Relaxed structures from a DFT study of the reaction O-SiH(NMe2)2* + O3 → O-Si(NMe2)2(OOOH)* (oxidant's insertion; following O-H* + SiH(NMe2)3 → O-SiH(NMe2)2* + HNMe2; the grafted Si is bonded to one O of the surface) on α-cristobalite SiO2(101) with 4.9 single silanols per nm²

They can include metastable forms and reference structures, such as a clean host or a free molecule. Learned potentials proposed many of the starting structures, and made any amorphous part.

A slab (C4H28N2O67Si33), relaxed in r2SCAN+rVV10 with the first 40 atoms held:
134
Lattice="12.8567 0 0 -2.0524 12.6918 0 0 0 27.5" pbc="T T F"
H 7.08 2.814 6
H 3.353 5.987 6
H -0.375 9.16 6
H 8.755 12.333 6
H 1.73 0.184 6.474
H 10.859 3.357 6.474
H 7.132 6.53 6.474
H 3.405 9.703 6.474
O 5.86 1.102 7.332
O 2.133 4.275 7.332
O 11.262 7.448 7.332
O 7.535 10.621 7.332
Si 6.589 2.542 7.355
Si 2.862 5.715 7.355
Si -0.866 8.888 7.355
Si 8.264 12.061 7.355
Si 2.254 0.295 7.843
O 9.267 0.518 7.773
Si 11.383 3.467 7.843
O 5.539 3.691 7.773
Si 7.656 6.64 7.843
O 1.812 6.864 7.773
Si 3.929 9.813 7.843
O 10.941 10.037 7.773
O 0 2.816 7.898
O 9.129 5.989 7.898
O 5.402 9.162 7.898
O 1.675 12.335 7.898
Si 5.232 0.017 8.345
O 2.383 1.84 8.29
Si 1.505 3.19 8.345
O 11.512 5.013 8.29
Si 10.634 6.363 8.345
O 7.785 8.186 8.29
Si 6.907 9.536 8.345
O 4.058 11.358 8.29
O 7.806 2.577 8.414
O 4.078 5.75 8.414
O 0.351 8.923 8.414
O 9.481 12.096 8.414
Si 9.108 1.721 8.847
O 10.407 2.679 8.862
Si 5.378 4.891 8.853
O 6.679 5.849 8.863
Si 1.649 8.067 8.855
O 2.955 9.018 8.864
Si 10.778 11.237 8.851
O -0.775 12.191 8.864
O 5.26 0.644 9.828
O 1.531 3.826 9.827
O 10.657 7.008 9.822
O 6.908 10.168 9.83
O 8.938 1.142 10.343
O 10.557 10.662 10.344
O 5.198 4.31 10.351
O 1.444 7.515 10.36
O 0.086 2.158 11.247
O 9.169 5.369 11.231
Si 4.592 0.399 11.272
Si 0.866 3.577 11.272
Si 9.978 6.771 11.26
O 5.475 8.534 11.305
Si 6.259 9.954 11.289
O 1.749 11.678 11.256
O 3.574 1.615 11.583
O -0.153 4.783 11.607
O 8.974 7.987 11.596
O 5.255 11.17 11.627
Si 9.42 1.383 11.87
Si 5.666 4.517 11.889
Si 1.916 7.703 11.899
Si 11.068 10.857 11.868
O -0.32 10.223 12.045
O 10.879 0.754 12.143
O 3.387 7.075 12.112
O 9.545 2.954 12.218
O 7.14 3.916 12.152
O 5.771 6.087 12.256
O 2.047 9.258 12.323
O -1.654 12.42 12.25
O 5.751 0.437 12.398
Si 12.432 1.11 12.38
O 2.024 3.588 12.405
Si 8.687 4.312 12.368
O 11.135 6.767 12.39
Si 4.926 7.454 12.381
O 7.439 9.978 12.395
Si 1.204 10.638 12.381
Si 3.349 2.722 12.744
Si -0.399 5.907 12.749
O 8.348 0.643 12.819
O 4.614 3.729 12.833
O 0.869 6.905 12.84
Si 8.75 9.102 12.751
O 10.029 10.087 12.843
Si 5.046 12.308 12.762
O 8.922 4.975 13.838
O 1.35 11.375 13.818
O -0.192 1.774 13.851
O 5.057 8.075 13.886
H 0.712 1.718 14.189
O 3.029 1.976 14.156
H 9.833 4.947 14.163
O -0.765 5.189 14.164
H 5.946 8.244 14.227
O 8.392 8.386 14.168
O 4.88 11.605 14.194
H 3.435 1.11 14.297
H 8.761 7.514 14.341
H -0.343 4.347 14.362
H 1.927 10.98 14.492
H 6.975 1.877 14.839
H 3.697 8.746 14.944
H 7.276 11.039 14.897
H 5.381 2.516 15.256
C 6.231 1.943 15.636
H 8.31 12.301 15.579
O 3.031 8.821 15.664
C 7.527 11.57 15.814
Si 4.784 11.985 15.781
O 2.907 10.194 15.872
N 5.81 0.616 16.068
N 6.355 12.24 16.349
H 6.678 2.515 16.462
H 7.94 10.847 16.528
O 4.162 10.642 16.55
H 3.894 1.165 16.744
C 4.793 0.654 17.106
H 9.422 1.076 17.379
H 2.469 12.337 17.411
C 8.673 0.296 17.563
H 7.761 0.776 17.921
H 5.142 1.2 17.994
H 7 12.339 18.361

A slab (C4H28N2O67Si33), relaxed in r2SCAN+rVV10 with the first 40 atoms held:
134
Lattice="12.8567 0 0 -2.0524 12.6918 0 0 0 27.5" pbc="T T F"
H 7.08 2.814 6
H 3.353 5.987 6
H -0.375 9.16 6
H 8.755 12.333 6
H 1.73 0.184 6.474
H 10.859 3.357 6.474
H 7.132 6.53 6.474
H 3.405 9.703 6.474
O 5.86 1.102 7.332
O 2.133 4.275 7.332
O 11.262 7.448 7.332
O 7.535 10.621 7.332
Si 6.589 2.542 7.355
Si 2.862 5.715 7.355
Si -0.866 8.888 7.355
Si 8.264 12.061 7.355
Si 2.254 0.294 7.843
O 9.266 0.518 7.774
Si 11.383 3.467 7.843
O 5.539 3.691 7.774
Si 7.656 6.64 7.843
O 1.812 6.864 7.774
Si 3.929 9.813 7.843
O 10.942 10.037 7.774
O 0 2.816 7.898
O 9.129 5.989 7.898
O 5.402 9.162 7.898
O 1.675 12.335 7.898
Si 5.232 0.017 8.345
O 2.383 1.84 8.29
Si 1.505 3.19 8.345
O 11.512 5.013 8.29
Si 10.634 6.363 8.345
O 7.785 8.186 8.29
Si 6.907 9.536 8.345
O 4.058 11.358 8.29
O 7.806 2.577 8.414
O 4.078 5.75 8.414
O 0.351 8.923 8.414
O 9.48 12.096 8.414
Si 9.107 1.721 8.847
Si 10.778 11.24 8.846
O 10.407 2.677 8.864
Si 5.373 4.888 8.853
O 6.679 5.843 8.866
Si 1.651 8.068 8.859
O 2.957 9.018 8.863
O -0.773 12.191 8.865
O 5.29 0.66 9.818
O 1.542 3.835 9.822
O 10.644 6.977 9.839
O 6.92 10.147 9.845
O 8.932 1.132 10.339
O 5.149 4.286 10.336
O 10.548 10.675 10.339
O 1.459 7.543 10.376
Si 4.606 0.359 11.24
O 0.083 2.166 11.215
O 1.806 11.619 11.168
Si 0.885 3.573 11.267
O 9.194 5.349 11.319
Si 10.008 6.747 11.302
O 5.554 8.455 11.316
Si 6.3 9.889 11.311
O 3.558 1.54 11.568
O -0.117 4.783 11.625
O 9.016 7.975 11.645
O 5.266 11.079 11.677
Si 11.092 10.883 11.847
Si 9.429 1.356 11.863
Si 5.653 4.439 11.867
Si 1.947 7.724 11.914
O 7.128 3.809 12.035
O -0.301 10.231 11.99
O 10.894 0.729 12.111
O 3.418 7.097 12.109
O 9.54 2.917 12.24
O -1.615 12.446 12.231
O 5.764 5.995 12.27
Si 1.215 10.658 12.343
O 5.761 0.381 12.376
Si 12.439 1.119 12.351
O 2.047 3.543 12.392
Si 8.641 4.255 12.384
O 11.182 6.747 12.412
Si 4.972 7.394 12.404
O 2.055 9.275 12.373
O 7.473 9.946 12.432
Si 3.348 2.643 12.736
O 8.375 0.573 12.807
O 4.631 3.625 12.83
Si -0.345 5.9 12.779
Si 8.822 9.102 12.785
O 10.065 10.134 12.842
Si 5.057 12.267 12.751
O 0.907 6.921 12.856
O 1.296 11.501 13.723
O -0.208 1.802 13.818
O 8.672 4.83 13.895
O 5.14 7.998 13.901
H 3.176 0.896 14.091
O 3.032 1.856 14.128
H 0.695 1.775 14.162
O -0.612 5.185 14.211
H 9.463 5.272 14.217
O 8.627 8.33 14.196
O 4.883 11.624 14.224
H -0.459 4.236 14.27
H 6.012 7.965 14.308
H 6.261 1.619 14.411
H 1.945 11.286 14.465
H 6.824 10.673 14.609
H 8.473 8.873 14.978
H 3.501 9.143 15.092
O 7.187 10.305 15.437
C 6.363 1.858 15.467
H 1.768 9.174 15.466
H 7.283 2.44 15.599
H 5.512 2.494 15.735
Si 4.329 11.755 15.749
C 2.757 9.502 15.802
N 2.787 10.973 15.878
N 6.383 0.657 16.287
O 6.68 11.186 16.418
H 0.803 11.171 16.532
O 5.301 10.771 16.692
H 2.961 9.051 16.778
C 1.804 11.489 16.836
H 1.832 12.578 16.85
C 6.432 0.947 17.711
H 1.988 11.114 17.85
H 5.55 1.517 18.029
H 7.321 1.54 17.953
H 6.476 0.027 18.295
